Relaxed crystal structures

Y3GaSe2 (Immm), relaxed in r2SCAN:
{"group": "Immm", "cell": {"a": 4.021, "b": 5.82, "c": 12.647}, "sites": [["Y", "2a", 0, 0, 0], ["Y", "4i", 0, 0, 0.3369], ["Ga", "2d", 0.5, 0, 0.5], ["Se", "4j", 0.5, 0, 0.1695]]}

La3RhSe2 (Immm), relaxed in r2SCAN:
{"group": "Immm", "cell": {"a": 4.151, "b": 6.22, "c": 13.171}, "sites": [["La", "2a", 0, 0, 0], ["La", "4i", 0, 0, 0.3519], ["Rh", "2d", 0.5, 0, 0.5], ["Se", "4j", 0.5, 0, 0.1725]]}

Ce3SbSe2 (P-3m1), relaxed in r2SCAN:
{"group": "P-3m1", "cell": {"a": 4.391, "c": 10.671}, "sites": [["Ce", "1a", 0, 0, 0], ["Ce", "2d", "1/3", "2/3", 0.3216], ["Sb", "1b", 0, 0, 0.5], ["Se", "2d", "1/3", "2/3", 0.8407]]}

Th3IrSe2 (C2/m), relaxed in r2SCAN:
{"group": "C2/m", "cell": {"a": 7.383, "b": 12.712, "c": 7.456, "beta": 109.3}, "sites": [["Th", "4i", 0.2823, 0, 0.7776], ["Th", "8j", 0.2462, 0.3211, 0.7757], ["Ir", "4g", 0, 0.3327, 0], ["Se", "2a", 0, 0, 0], ["Se", "2d", 0, 0.5, 0.5], ["Se", "4h", 0, 0.1568, 0.5]]}

Th3IrSe2 (Immm), relaxed in r2SCAN:
{"group": "Immm", "cell": {"a": 4.096, "b": 6.047, "c": 13.123}, "sites": [["Th", "2a", 0, 0, 0], ["Th", "4i", 0, 0, 0.3536], ["Ir", "2d", 0.5, 0, 0.5], ["Se", "4j", 0.5, 0, 0.1741]]}
